Relaxed surfaces of Rh3Ni7Ca2 (P6/mmm)

Miller indices refer to the conventional cell with roughly a = 5.1 Å, c = 8.0 Å. A slab's termination, or an adsorbate's site, needn't be the most stable one. Unless it was free, the lattice is the bulk crystal's, which may come from another functional.

A (0001) slab with Ca2Rh3 beyond the crystal's formula (Ca6Ni14Rh9), relaxed in r2SCAN:
29
Lattice="5.0849 0 0 -2.5424 4.4036 0 0 0 34.5198" pbc="T T F"
Ca 0 0 7.934
Rh 2.542 0 9.46
Rh -1.271 2.202 9.46
Rh 1.271 2.202 9.46
Ca 0 0 11.475
Ni 2.542 1.468 11.47
Ni 0 2.936 11.47
Ni 2.542 0 13.346
Ni -1.271 2.202 13.346
Ni 1.271 2.202 13.346
Ni 2.542 1.468 15.222
Ni 0 2.936 15.222
Ca 0 0 15.343
Rh 2.542 0 17.26
Rh -1.271 2.202 17.26
Rh 1.271 2.202 17.26
Ca 0 0 19.178
Ni 2.542 1.468 19.299
Ni 0 2.936 19.299
Ni 2.542 0 21.174
Ni -1.271 2.202 21.174
Ni 1.271 2.202 21.174
Ca 0 0 23.046
Ni 2.542 1.468 23.051
Ni 0 2.936 23.051
Rh 2.542 0 25.061
Rh -1.271 2.202 25.061
Rh 1.271 2.202 25.061
Ca 0 0 26.587

A (0001) slab with Ca2Ni3 beyond the crystal's formula (Ca6Ni17Rh6, net moment 0.7 μB), relaxed in r2SCAN:
29
Lattice="5.0849 0 0 -2.5424 4.4036 0 0 0 34.6289" pbc="T T F"
Ca 0 0 8.065
Ni 2.542 0 9.495
Ni -1.271 2.202 9.495
Ni 1.271 2.202 9.495
Ni 2.542 1.468 11.332
Ni 0 2.936 11.332
Ca 0 0 11.596
Rh 2.542 0 13.401
Rh -1.271 2.202 13.401
Rh 1.271 2.202 13.401
Ca 0 0 15.349
Ni 2.542 1.468 15.437
Ni 0 2.936 15.437
Ni 2.542 0 17.314
Ni -1.271 2.202 17.314
Ni 1.271 2.202 17.314
Ni 2.542 1.468 19.192
Ni 0 2.936 19.192
Ca 0 0 19.28
Rh 2.542 0 21.228
Rh -1.271 2.202 21.228
Rh 1.271 2.202 21.228
Ca 0 0 23.033
Ni 2.542 1.468 23.297
Ni 0 2.936 23.297
Ni 2.542 0 25.134
Ni -1.271 2.202 25.134
Ni 1.271 2.202 25.134
Ca 0 0 26.564

A (0001) slab with Ca4Ni5 beyond the crystal's formula (Ca8Ni19Rh6, net moment 1.1 μB), relaxed in r2SCAN:
33
Lattice="5.0849 0 0 -2.5424 4.4036 0 0 0 34.6289" pbc="T T F"
Ca 0 2.936 6.6
Ni 2.542 1.468 7.584
Ca 0 0 8.214
Ni -1.263 2.206 9.458
Ni 1.263 2.206 9.458
Ni 0 4.395 9.458
Ni 2.542 1.468 11.343
Ni 0 2.936 11.329
Ca 0 0 11.636
Rh -1.27 2.202 13.399
Rh 1.27 2.202 13.399
Rh 0 4.402 13.399
Ca 0 0 15.357
Ni 2.542 1.468 15.436
Ni 0 2.936 15.438
Ni 2.542 0 17.314
Ni -1.271 2.202 17.314
Ni 1.271 2.202 17.314
Ni 2.542 1.468 19.191
Ni 0 2.936 19.193
Ca 0 0 19.272
Rh 2.542 0.001 21.23
Rh 1.272 2.201 21.23
Rh 3.813 2.201 21.23
Ca 0 0 22.993
Ni 2.542 1.468 23.3
Ni 0 2.936 23.286
Ni 2.542 0.009 25.171
Ni 1.279 2.197 25.171
Ni 3.806 2.197 25.171
Ca 0 0 26.415
Ni 0 2.936 27.045
Ca 2.542 1.468 28.028
